Relaxed structures: amorphous SiO2/HfO2 with an oxide layer of 75% W and 25% Ti

Each slab has the added oxide between SiO2 below and HfO2 above. Learned potentials melted, quenched and relaxed it. DFT then relaxed only its middle, for up to 12 steps.

A slab (Hf24O118Si24Ti2W6), relaxed in r2SCAN:
174
Lattice="10.5 0 0 0 10.5 0 0 0 30" pbc="T T F"
O 4.976 3.59 5.141
O 7.311 4.863 5.193
O 5.118 6.359 5.201
O 5.819 0.955 5.342
O 6.064 8.851 5.253
O 8.697 2.614 5.447
O 8.28 0.032 5.474
O 0.345 1.408 5.52
O 3.318 1.573 5.619
Si 5.746 4.946 5.657
Si 4.845 2.131 5.893
Si 5.002 7.804 5.931
O 3.46 8.271 5.856
Si 6.719 10.214 5.878
Si 9.296 1.217 6.023
Si 8.514 4.124 6.005
O 9.864 5.05 5.95
Si 1.825 1.175 6.197
O 1.703 10.051 6.203
O 1.164 7.209 6.408
Si 2.095 8.552 6.683
Si 0.31 5.913 6.982
O 5.679 4.941 7.29
O 5.481 2.404 7.403
O 1.847 2.175 7.485
O 7.958 3.794 7.501
O 5.318 7.782 7.531
O 6.62 9.999 7.515
O 9.252 0.925 7.653
O 1.253 4.799 7.715
Si 6.4 3.652 7.974
O 9.771 6.56 8.008
O 2.117 8.838 8.282
Si 1.799 3.466 8.464
Si 5.643 9.071 8.464
O 8.858 8.914 8.682
O 4.357 10.012 8.782
Si 8.913 0.041 9
O 3.265 3.855 9.114
Si 9.486 7.496 9.261
Si 2.866 9.737 9.448
O 6.468 3.615 9.551
O 2.183 0.672 9.75
O 0.886 2.958 9.699
O 7.651 0.585 9.919
O 6.273 8.646 9.908
O 5.335 6.173 9.969
O 10.137 0.073 10.06
O 8.25 6.886 10.147
O 0.272 7.219 10.229
Si 1.681 1.906 10.687
Si 3.321 4.121 10.742
O 2.655 8.747 10.72
W 6.522 7.048 10.797
O 2.211 5.308 10.96
Si 6.317 3.75 11.13
O 4.127 0.312 11.395
O 2.829 2.752 11.42
O 4.802 4.231 11.439
Si 0.893 6.179 11.356
Si 7.401 0.839 11.543
O 7.315 5.037 11.621
Si 10.272 0.253 11.675
O 6.835 2.363 11.754
O 10.136 5.218 11.823
O 0.715 1.522 11.898
Si 1.961 8.682 12.194
O 8.828 0.587 12.279
O 0.544 9.485 12.282
O 6.458 10.305 12.341
O 1.475 7.162 12.502
O 6.078 7.362 12.51
Si 8.719 5.172 12.617
W 4.625 10.35 12.98
O 3.1 9.165 13.233
O 8.592 6.529 13.493
O 8.48 3.908 13.578
O 4.364 1.255 13.893
Hf 6.721 7.469 14.55
O 5.471 9.126 14.563
O 1.558 0.788 14.735
O 0.914 5.909 14.858
Si 7.759 3.949 15.047
Ti 9.765 7.297 15.055
O 8.274 8.419 15.06
O 0.58 8.639 15.142
O 6.729 2.709 15.232
O 6.779 5.362 15.162
O 3.69 5.812 15.798
W 1.404 10.092 15.913
O 3.121 9.238 15.999
O 8.945 3.992 16.125
W 1.972 5.814 16.269
Ti 4.85 9.283 16.37
O 5.238 0.601 16.47
O 5.693 7.5 16.453
O 10.021 0.011 16.585
O 4.476 3.468 16.589
O 9.532 6.58 16.578
W 5.792 2.315 16.905
Hf 5.497 5.388 16.903
O 7.687 1.331 17.18
O 1.682 4.367 17.278
O 1.771 7.22 17.362
O 1.868 0.357 17.529
O 6.754 3.907 17.509
O 7.568 9.115 17.69
W 8.645 0.003 17.763
Hf 8.733 4.913 17.87
O 7.294 6.234 18.026
O 4.915 9.153 18.556
O 5.46 2.031 18.709
O 4.855 6.037 18.713
O 10.44 5.636 18.883
Hf 6.319 7.71 18.906
O 10.336 9.225 18.905
O 0.631 2.191 19.182
O 8.686 3.532 19.331
Hf 0.966 7.382 19.318
Hf 1.405 0.264 19.437
Hf 1.334 4.156 19.394
O 8.608 0.54 19.556
O 3.221 3.695 19.921
O 2.329 8.898 19.871
O 2.252 6.013 20.064
O 3.116 0.812 20.25
O 7.62 8.247 20.258
Hf 4.602 2.252 20.488
Hf 9.578 2.348 20.528
Hf 4.165 5.561 20.535
Hf 4.186 9.458 20.475
Hf 9.227 9.21 20.685
O 5.064 7.539 20.826
O 0.001 7.695 21.037
O 0.1 0.436 21.079
O 5.476 0.46 21.077
O 0.312 3.855 21.091
O 5.439 4.045 21.076
O 4.159 2.275 22.71
O 9.41 2.27 22.709
O 4.161 5.767 22.705
O 9.408 5.772 22.705
O 4.158 9.284 22.702
O 9.407 9.283 22.701
O 1.434 2.273 22.908
O 6.684 2.269 22.899
O 1.431 5.77 22.902
O 6.682 5.765 22.906
O 1.432 9.274 22.898
O 6.681 9.269 22.902
Hf 0.315 0.522 23.193
Hf 5.565 0.52 23.191
Hf 0.318 4.019 23.197
Hf 5.566 4.016 23.196
Hf 0.319 7.522 23.189
Hf 5.571 7.518 23.192
Hf 2.902 2.271 24.296
Hf 8.149 2.267 24.291
Hf 2.904 5.77 24.288
Hf 8.154 5.766 24.29
Hf 2.903 9.274 24.286
Hf 8.154 9.271 24.288
O 1.75 0.519 24.72
O 4.192 0.522 24.664
O 6.998 0.52 24.717
O 9.441 0.519 24.666
O 1.753 4.024 24.722
O 4.194 4.021 24.668
O 7.001 4.015 24.721
O 9.441 4.021 24.665
O 1.756 7.522 24.711
O 4.195 7.523 24.658
O 7.007 7.517 24.717
O 9.446 7.524 24.658

A slab (Hf24O118Si24Ti2W6), relaxed in r2SCAN:
174
Lattice="10.5 0 0 0 10.5 0 0 0 31" pbc="T T F"
O 4.485 0.013 5.093
O 4.401 7.62 5.156
O 4.502 2.638 5.639
O 2.312 8.982 5.733
Si 3.951 9.093 5.692
O 3.802 5.15 5.835
Si 5.057 1.201 6.09
O 6.688 1.162 6.255
Si 4.222 6.594 6.436
O 2.048 3.235 6.467
Si 3.596 3.694 6.484
O 0.42 6.954 6.87
Si 1.615 8.083 6.942
O 8.996 0.065 7.142
O 10.227 4.294 7.093
O 5.656 6.439 7.179
O 4.698 9.013 7.156
O 8.428 6.353 7.368
O 2.917 7.122 7.351
Si 7.608 0.792 7.571
O 4.47 0.941 7.607
Si 0.862 3.185 7.567
Si 9.959 5.845 7.609
O 0.916 9.347 7.743
O 0.477 1.61 7.75
Si 10.395 0.1 8.004
O 4.059 3.789 8.031
Si 6.963 6.134 8.071
Si 5.059 10.08 8.303
O 8.03 2.126 8.442
O 6.933 4.547 8.361
O 6.671 10.283 8.47
O 1.39 3.783 8.994
O 10.423 5.954 9.188
Si 7.756 3.465 9.304
O 6.886 6.998 9.402
O 9.817 10.148 9.489
O 5.631 2.586 9.626
Si 4.284 3.615 9.594
O 9.361 3.719 9.556
Si 0.208 4.497 9.865
O 4.586 10.426 9.869
O 4.289 5.107 10.265
O 3.459 2.439 10.437
Si 4.786 1.44 10.523
O 7.408 3.691 10.876
Si 9.488 9.314 10.85
Si 6.964 7.274 10.983
O 8.035 8.528 11.03
O 2.766 7.367 11.078
O 0.216 8.28 11.185
O 0.613 4.437 11.412
Si 4.012 6.317 11.367
O 5.366 7.26 11.434
O 7.557 6.092 11.907
O 9.489 10.487 11.932
O 5.457 1.43 11.985
Si 1.55 7.939 12.035
Si 7.612 4.514 12.247
O 3.514 5.471 12.677
Si 0.048 3.838 12.822
O 10.445 2.221 12.904
O 1.933 9.285 12.914
O 9.037 4.368 13.017
Si 9.315 1.076 13.065
O 7.819 1.65 13.056
O 6.414 3.817 13.107
Si 6.304 2.184 13.157
O 1.317 6.798 13.171
Si 2.267 5.598 13.724
O 1.19 4.337 13.879
O 3.832 0.386 13.981
O 4.02 8.136 13.998
O 6.935 9.221 14.273
O 9.454 0.242 14.455
O 5.655 1.863 14.6
W 2.831 9.393 14.576
O 5.654 6.014 14.739
O 2.886 5.636 15.219
Hf 5.591 7.905 15.307
W 8.227 9.719 15.42
O 1.598 8.517 15.544
W 4.057 1.504 15.569
O 3.44 3.163 15.629
O 9.256 8.289 15.682
O 2.481 0.515 15.862
Ti 4.717 5.159 16.019
O 4.153 9.1 16.242
O 7.741 0.528 16.539
O 0.846 2.539 16.474
O 8.677 3.397 16.544
O 0.461 6.033 16.55
O 5.954 3.99 16.717
Hf 1.609 4.461 16.701
O 6.954 8.712 16.779
O 4.999 6.792 16.985
O 4.888 1.105 17.093
Hf 0.265 7.896 17.073
O 0.136 10.128 17.132
O 7.683 5.837 17.411
O 3.436 4.876 17.616
W 0.683 1.219 17.706
W 7.555 3.846 17.73
Hf 3.833 8.176 18.084
Hf 6.421 0.107 18.169
Ti 7.458 7.354 18.233
O 1.793 7.989 18.374
O 7.12 2.172 18.549
O 9.232 7.99 18.532
O 1.052 4.264 18.558
O 2.095 1.079 18.777
O 9.845 1.677 18.755
O 5.711 8.654 18.905
O 8.58 4.245 19.283
O 6.007 4.804 19.255
O 7.959 10.256 19.333
W 4.235 4.768 19.402
O 3.791 3.036 19.45
O 3.673 6.657 19.452
O 3.409 9.355 19.778
O 5.399 0.488 19.942
O 7.463 6.929 20.016
Hf 0.083 4.489 20.22
Hf 8.369 1.673 20.319
Hf 3.471 1.206 20.458
Hf 2.068 7.866 20.535
Hf 8.83 8.823 20.552
O 0.87 6.299 20.88
O 0.555 9.047 20.956
Hf 5.169 9.118 21.017
O 9.885 2.715 21.07
Hf 7.291 5.17 21.146
O 4.256 5.016 21.189
O 7.077 3.046 21.306
O 9.096 0.109 21.481
O 1.609 3.88 21.451
O 9.139 5.296 21.595
O 1.89 1.046 21.771
O 6.995 8.7 21.796
O 4.219 2.466 21.922
O 3.491 7.957 22.103
O 4.242 10.458 22.1
O 9.437 7.813 22.256
Hf 0.591 2.52 22.676
Hf 3.241 4.227 22.803
O 6.695 6.121 22.919
Hf 5.958 2.364 23.031
Hf 0.149 6.096 22.996
Hf 0.035 9.584 23.007
O 6.741 0.47 23.184
O 2.197 5.841 23.329
Hf 3.1 0.75 23.564
O 10.29 4.174 23.61
Hf 7.962 7.793 23.645
O 10.248 1.006 23.706
O 2.348 2.678 23.736
O 4.982 4.302 23.838
O 7.77 2.881 23.901
O 1.815 9.805 23.867
O 0.728 7.716 24.115
Hf 2.819 7.874 24.119
O 8.905 9.472 24.262
O 4.816 1.492 24.387
O 9.026 6.215 24.351
Hf 8.538 1.131 24.822
O 3.936 9.606 24.819
Hf 5.856 10.057 24.801
Hf 5.623 6.015 24.861
Hf 8.662 4.258 25.036
O 6.421 8.085 24.971
O 3.869 6.746 25.363
O 7.008 5.016 25.835
O 9.261 2.602 25.941
O 7.096 0.438 25.991

A slab (Hf24O118Si24Ti2W6), relaxed in r2SCAN:
174
Lattice="10.5 0 0 0 10.5 0 0 0 30" pbc="T T F"
O 0.985 2.749 5.074
O 1.237 5.369 5.201
O 4.037 5.784 5.272
O 2.121 0.061 5.448
O 10.129 0.573 5.449
O 2.299 7.861 5.426
O 9.185 4.072 5.657
Si 2.515 6.272 5.749
Si 1.067 1.28 5.783
O 7.373 2.01 5.836
Si 0.334 4.105 5.771
O 6.572 4.59 5.76
O 6.233 7.219 5.82
O 8.583 8.67 5.753
Si 5.492 5.781 6.086
Si 7.741 3.559 6.288
Si 1.964 9.177 6.323
O 6.373 9.893 6.293
Si 9.562 9.841 6.361
Si 7.108 8.425 6.452
Si 7.122 0.737 6.851
O 0.416 9.106 6.873
O 8.574 0.166 7.378
O 1.441 1.63 7.352
O 0.587 4.054 7.372
O 2.531 6.176 7.366
O 5.068 5.57 7.646
O 2.905 9.26 7.649
O 7.752 3.458 7.943
O 3.155 3.699 7.917
O 7.347 8.009 8.012
O 6.284 1.317 8.108
Si 1.657 3.068 8.088
Si 3.575 5.255 8.201
Si 7.046 2.482 9.018
Si 2.598 9.027 9.208
Si 7.669 8.52 9.508
O 9.224 8.963 9.525
O 1.237 8.187 9.562
O 1.307 2.907 9.663
O 3.537 5.356 9.8
O 2.431 10.485 9.913
O 8.349 2.385 10.029
O 5.855 2.984 9.972
O 3.803 8.246 9.963
O 6.804 9.754 10.139
O 7.479 7.213 10.447
Si 10.45 8.558 10.483
O 8.623 5.007 11.248
Si 1.227 2.925 11.285
Si 8.632 3.369 11.319
Si 3.525 5.013 11.382
O 9.953 7.293 11.381
O 0.34 9.837 11.416
Si 1.851 10.45 11.437
Si 8.486 6.582 11.545
Si 5.803 2.754 11.601
Si 3.851 8.166 11.603
Si 6.31 10.047 11.675
O 5.693 1.074 11.798
O 10.165 3.022 11.764
O 2.122 4.223 11.781
O 1.822 1.51 11.914
O 4.678 3.946 11.889
O 3.625 6.565 12
O 5.245 8.873 12.043
O 7.284 3.083 12.202
O 2.73 9.254 12.184
O 7.589 9.693 12.688
O 7.882 7.037 13.011
Si 7.871 8.492 13.767
O 5.106 2.674 14.172
O 4.723 7.423 14.229
O 7.95 3.581 14.589
O 0.268 3.833 14.592
O 9.379 8.413 14.553
O 0.865 6.328 15.025
O 6.868 8.751 15.019
Ti 1.626 4.788 15.537
O 6.625 0.984 15.623
W 9.246 3.743 15.641
O 3.083 1.731 15.731
W 4.976 1.923 15.706
W 3.912 7.375 15.709
O 2.823 8.79 15.717
O 3.301 5.631 15.84
O 9.184 5.609 15.923
W 9.96 7.317 15.949
O 9.7 1.886 15.966
O 0.683 10.131 16.065
Ti 6.5 9.84 16.449
O 4.69 0.049 16.617
Hf 2.607 0.12 16.818
O 8.384 10.192 16.754
O 5.177 3.117 17.009
O 5.132 7.91 16.95
W 9.949 0.481 17.059
O 1.064 4.167 17.098
O 8.632 7.726 17.103
O 0.772 7.75 17.088
O 8.423 3.513 17.391
O 1.112 1.244 17.884
O 6.583 9.541 18.533
O 2.934 9.55 18.591
O 9.265 1.415 18.68
O 10.131 9.545 18.673
O 3.328 1.695 18.769
O 3.246 4.244 18.774
O 6.705 1.819 18.936
Hf 1.574 3.098 18.861
O 3.097 7.057 18.856
O 6.667 4.23 18.953
O 6.59 7.057 18.973
Hf 4.857 8.228 19.048
Hf 4.901 3.074 19.136
O 10.062 6.909 19.121
Hf 1.294 8.163 19.137
Hf 8.343 8.179 19.126
W 8.229 3.114 19.176
O 10.065 3.697 19.285
Hf 3.046 0.396 20.311
Hf 6.59 0.367 20.318
Hf 10.095 0.408 20.333
Hf 3.145 5.64 20.343
Hf 6.574 5.684 20.428
O 4.82 9.759 20.405
O 1.466 4.492 20.486
Hf 10.166 5.468 20.47
O 1.316 9.707 20.547
O 8.328 9.753 20.509
O 4.866 4.516 20.645
O 8.305 4.461 20.621
O 1.313 1.766 20.653
O 4.866 1.766 20.81
O 8.365 1.864 20.83
O 1.397 6.989 20.842
O 4.833 7.059 20.8
O 8.292 7.005 20.863
O 3.089 0.631 22.48
O 6.598 0.634 22.477
O 10.099 0.633 22.473
O 3.087 5.882 22.481
O 6.596 5.887 22.477
O 10.094 5.887 22.484
O 3.092 3.155 22.68
O 6.595 3.159 22.67
O 10.093 3.161 22.671
O 3.102 8.408 22.677
O 6.601 8.411 22.668
O 10.104 8.409 22.676
Hf 1.341 2.04 22.963
Hf 4.845 2.043 22.965
Hf 8.346 2.043 22.959
Hf 1.351 7.291 22.97
Hf 4.851 7.294 22.963
Hf 8.351 7.294 22.964
Hf 3.093 4.626 24.065
Hf 6.596 4.628 24.059
Hf 10.093 4.627 24.065
Hf 3.102 9.876 24.065
Hf 6.604 9.876 24.06
Hf 10.104 9.879 24.061
O 1.345 0.665 24.434
O 4.848 0.667 24.433
O 8.355 0.667 24.428
O 1.345 5.916 24.442
O 4.843 5.918 24.431
O 8.342 5.919 24.437
O 1.339 3.474 24.492
O 4.847 3.478 24.49
O 8.343 3.477 24.488
O 1.356 8.723 24.497
O 4.857 8.726 24.491
O 8.351 8.727 24.489

A slab (Hf24O118Si24Ti2W6), relaxed in r2SCAN:
174
Lattice="10.5 0 0 0 10.5 0 0 0 30" pbc="T T F"
O 5.09 1.649 5.172
O 2.459 2.173 5.187
O 3.092 10.142 5.154
O 7.808 2.2 5.436
O 2.63 7.328 5.461
Si 3.602 1.123 5.657
O 6.095 4.151 5.698
O 10.441 2.784 5.752
O 2.141 4.635 5.845
O 9.418 0.23 5.915
Si 6.279 2.517 5.888
O 0.182 6.115 5.907
Si 3.26 8.761 6.004
Si 1.507 3.139 6.084
Si 9.194 1.832 6.213
Si 1.749 6.162 6.237
O 4.846 8.746 6.228
O 8.343 5.433 6.344
O 9.32 8.074 6.471
O 6.265 6.781 6.644
Si 6.777 5.261 6.689
Si 9.443 6.507 6.843
O 7.219 9.412 6.766
Si 8.832 9.543 6.867
Si 6.088 8.315 7.134
O 3.617 1.126 7.288
O 6.202 2.205 7.487
O 2.619 8.9 7.482
O 1.699 2.822 7.679
O 8.988 1.961 7.838
O 1.749 6.509 7.845
O 6.53 4.688 8.188
Si 3.077 2.262 8.315
O 4.138 3.494 8.415
O 9.324 9.931 8.366
O 9.465 6.393 8.474
Si 5.746 3.326 8.565
Si 2.61 7.685 8.557
O 5.972 8.357 8.767
O 3.969 6.852 8.87
Si 9.533 0.947 9.014
O 0.572 1.039 9.547
O 3.091 1.443 9.678
O 1.802 8.193 9.847
O 8.787 4.225 9.872
Si 9.491 5.681 9.924
Si 4.968 7.679 9.859
O 6.092 2.788 10.029
O 8.78 1.55 10.327
O 0.527 5.477 10.472
Si 1.814 1.142 10.592
O 4.132 8.807 10.692
O 5.411 6.545 10.944
Si 8.871 3.033 11.005
O 3.103 4.939 11.052
O 8.71 6.569 11.102
Si 2.544 8.772 11.175
O 7.573 9.127 11.331
O 1.979 10.279 11.413
O 1.906 2.471 11.551
Si 6.144 2.914 11.637
W 1.414 4.282 11.64
O 10.195 3.448 11.819
Si 4.468 5.486 11.835
O 7.683 3.096 12.07
O 5.402 4.234 12.104
W 8.004 7.821 12.303
O 5.519 1.651 12.357
O 2.256 7.799 12.392
O 1.561 4.93 13.214
O 4.047 6.019 13.262
O 6.573 7.527 13.438
O 9.251 8.444 13.395
O 5.564 9.873 13.422
O 3.373 0.854 13.501
Si 4.989 0.868 13.647
Hf 2.597 6.987 14.186
O 1.497 9.573 14.205
Si 2.086 0.566 14.406
O 0.889 1.664 14.383
Si 5.614 8.575 14.361
O 4.117 8.152 14.806
O 0.571 6.675 14.858
O 5.393 1.447 15.094
Hf 10.49 8.604 15.165
O 6.347 8.857 15.758
O 2.91 5.572 15.877
O 2.523 0.876 15.988
O 5.643 4.135 16.03
O 9.382 2.045 16.171
W 0.568 2.042 16.278
O 0.935 3.794 16.305
O 1.691 8.033 16.395
O 0.227 10.207 16.454
O 9.224 8.152 16.732
W 4.411 5.02 16.847
O 9.371 5.311 16.874
Hf 0.927 5.871 16.857
O 5.131 6.665 16.889
Hf 4.782 1.584 16.959
O 4.245 10.206 17.145
Ti 5.159 8.539 17.169
O 3.629 3.194 17.337
Hf 2.11 9.744 17.343
O 8.546 0.167 18.101
O 1.108 1.623 18.066
O 8.151 3.048 18.06
W 9.504 9.192 18.217
W 8.558 4.729 18.349
O 3.293 8.426 18.413
O 6.284 8.697 18.446
O 1.968 4.841 18.529
O 5.953 1.55 18.628
O 0.327 6.69 18.602
O 4.508 4.995 18.744
O 7.004 5.512 18.692
O 0.696 9.544 18.873
Ti 3.256 3.526 19.278
O 3.368 1.642 19.424
Hf 8.014 1.622 19.595
O 8.652 8.478 19.584
O 9.539 4.655 19.847
Hf 0.922 5.494 20.103
Hf 1.237 1.395 20.154
O 9.831 1.558 20.152
Hf 5.77 5.365 20.406
O 4.864 7.182 20.421
Hf 3.281 8.537 20.351
Hf 6.574 8.589 20.39
Hf 5.164 1.448 20.526
O 4.791 9.923 20.523
O 1.794 3.403 20.622
O 7.107 3.053 20.731
O 4.534 3.521 20.652
O 7.223 0.085 20.763
O 7.253 6.724 20.934
O 2.139 6.872 20.854
O 2.146 10.246 20.871
O 0.764 1.587 22.482
O 6.013 1.582 22.494
O 0.759 5.083 22.483
O 6.009 5.077 22.496
O 0.761 8.584 22.484
O 6.01 8.573 22.495
O 3.293 1.582 22.678
O 8.541 1.58 22.688
O 3.289 5.086 22.68
O 8.536 5.077 22.696
O 3.29 8.584 22.68
O 8.539 8.579 22.691
Hf 2.175 3.333 22.961
Hf 7.425 3.327 22.982
Hf 2.174 6.834 22.964
Hf 7.424 6.828 22.982
Hf 2.176 10.334 22.964
Hf 7.428 10.329 22.978
Hf 4.759 1.58 24.075
Hf 10.017 1.581 24.073
Hf 4.758 5.081 24.076
Hf 10.016 5.078 24.074
Hf 4.758 8.58 24.076
Hf 10.014 8.58 24.074
O 0.812 3.333 24.44
O 0.81 6.831 24.441
O 0.81 10.336 24.439
O 6.054 10.33 24.445
O 3.612 3.333 24.491
O 6.054 3.327 24.455
O 8.869 3.327 24.508
O 3.612 6.834 24.495
O 6.055 6.826 24.455
O 8.87 6.831 24.504
O 3.611 10.332 24.498
O 8.868 10.332 24.504

A slab (Hf24O118Si24Ti2W6), relaxed in r2SCAN:
174
Lattice="10.5 0 0 0 10.5 0 0 0 30" pbc="T T F"
O 4.387 8.602 5.036
O 2.157 7.042 5.176
O 7.006 9.18 5.201
O 1.742 9.541 5.254
O 4.971 0.527 5.446
O 9.665 8.575 5.463
Si 2.89 8.423 5.611
Si 5.517 9.542 5.752
O 5.868 2.868 5.89
O 2.182 4.626 5.915
O 10.315 5.756 5.855
O 10.125 0.453 5.983
O 7.888 6.806 5.959
Si 8.16 8.385 6.034
O 8.047 4.34 6.06
Si 0.329 9.527 6.073
O 3.144 2.26 6.198
Si 1.388 6 6.153
Si 4.702 1.822 6.357
O 0.4 2.81 6.374
Si 8.85 5.644 6.524
Si 1.938 3.24 6.678
Si 7.188 3.207 6.782
O 8.286 2.009 6.937
Si 9.874 1.693 6.955
O 3.113 8.473 7.228
O 5.635 9.435 7.366
O 8.072 8.752 7.629
O 0.643 9.047 7.611
O 1.496 6.551 7.684
O 4.987 1.571 7.949
O 8.966 5.626 8.147
Si 1.843 8.073 8.152
O 1.97 3.516 8.263
O 6.578 3.609 8.252
O 10.328 1.296 8.44
Si 6.776 9.222 8.492
Si 5.518 2.668 9.039
O 7.343 10.485 9.329
O 4.199 3.378 9.612
O 6.043 8.244 9.575
Si 2.613 3.116 9.674
O 2.18 8.232 9.704
Si 9.018 5.71 9.771
Si 0.462 1.213 9.897
O 2.05 1.603 9.941
O 6.227 2.056 10.336
O 0.053 5.436 10.254
O 8.687 7.24 10.257
O 0.213 10.217 10.448
O 8.051 4.723 10.629
Si 6.853 0.642 10.727
O 10.15 2.224 10.89
O 2.148 4.048 10.877
Si 5.658 8.564 11.127
Si 2.543 7.996 11.268
Si 1.164 5.201 11.384
O 5.727 10.167 11.352
O 4.151 8.088 11.496
O 2.056 6.519 11.672
O 8.049 0.847 11.777
Si 8.443 7.559 11.839
O 6.846 7.913 12.042
Si 0.216 9.722 11.994
Si 9.378 1.673 12.219
O 1.681 9.036 12.2
O 9.488 8.717 12.287
O 5.925 3.681 12.513
Hf 7.837 4.509 12.614
O 0.607 4.73 12.84
O 8.765 6.281 12.751
O 10.402 0.566 12.896
O 8.925 2.925 13.122
O 4.514 1.345 13.348
W 4.747 2.995 13.692
O 3.106 3.763 13.707
O 7.003 5.163 14.381
Hf 1.43 4.5 14.567
O 2.462 6.081 15.135
O 5.293 3.136 15.404
O 7.991 7.417 15.389
Si 6.779 6.236 15.504
O 10.27 5.46 15.551
O 5.297 6.813 15.683
O 1.216 2.894 15.842
O 0.499 8.23 15.86
W 9.688 7.058 16.034
Ti 3.633 6.413 16.414
O 3.531 8.988 16.442
O 1.15 0.101 16.653
O 4.929 0.955 16.762
O 7.201 5.567 16.982
O 3.903 4.788 17.096
W 0.963 1.751 17.253
Hf 4.648 2.988 17.326
Ti 1.891 8.89 17.319
O 6.141 8.99 17.359
O 9.749 2.066 17.555
W 4.745 9.925 17.642
O 2.498 7.103 17.818
O 9.498 7.06 17.765
O 2.781 2.182 17.858
O 6.554 3.156 18.058
O 9.284 4.415 18.359
W 7.548 4.723 18.597
O 3.076 9.528 18.761
O 0.764 8.667 18.93
O 0.864 1.368 19.241
O 5.247 0.281 19.316
O 5.826 5.476 19.43
O 4.497 3.078 19.574
O 1.145 3.801 19.575
O 4.831 7.863 19.62
Hf 9.739 2.752 19.71
O 7.686 8.642 19.727
O 8.06 6.271 19.763
Hf 9.68 7.784 19.789
Hf 2.457 7.639 19.904
Hf 2.589 2.284 19.969
O 7.823 3.569 20.093
O 8.399 1.135 20.162
Hf 6.386 2.088 20.183
W 6.385 7.228 20.291
O 0.604 6.631 20.549
O 3.027 5.858 20.649
O 3.152 0.898 21.18
Hf 4.657 4.699 21.177
Hf 4.457 10.007 21.207
Hf 1.185 4.834 21.271
Hf 7.919 10.026 21.283
O 9.559 8.796 21.517
O 6.213 0.678 21.573
O 10.12 3.457 21.555
O 2.823 3.558 21.644
O 2.997 8.594 21.552
O 5.976 3.302 21.691
O 6.004 6.251 21.736
O 6.268 8.678 21.663
O 1.031 4.665 23.341
O 4.531 4.666 23.343
O 8.033 4.662 23.342
O 1.039 9.916 23.337
O 4.538 9.911 23.338
O 8.033 9.915 23.34
O 1.032 2.14 23.535
O 4.535 2.138 23.528
O 8.03 2.137 23.533
O 1.029 7.388 23.536
O 4.532 7.386 23.539
O 8.037 7.384 23.53
Hf 2.783 3.255 23.821
Hf 6.281 3.257 23.823
Hf 9.781 3.255 23.823
Hf 2.782 8.502 23.821
Hf 6.285 8.503 23.822
Hf 9.782 8.505 23.821
Hf 1.034 0.667 24.921
Hf 4.535 0.667 24.92
Hf 8.031 0.669 24.924
Hf 1.028 5.917 24.927
Hf 4.529 5.917 24.928
Hf 8.033 5.918 24.925
O 2.786 1.813 25.345
O 2.78 4.621 25.297
O 6.279 4.625 25.298
O 9.78 4.625 25.297
O 6.285 7.066 25.349
O 2.787 9.871 25.292
O 6.286 9.874 25.294
O 9.786 9.878 25.289
O 6.28 1.818 25.351
O 9.78 1.817 25.35
O 2.776 7.063 25.351
O 9.778 7.069 25.356
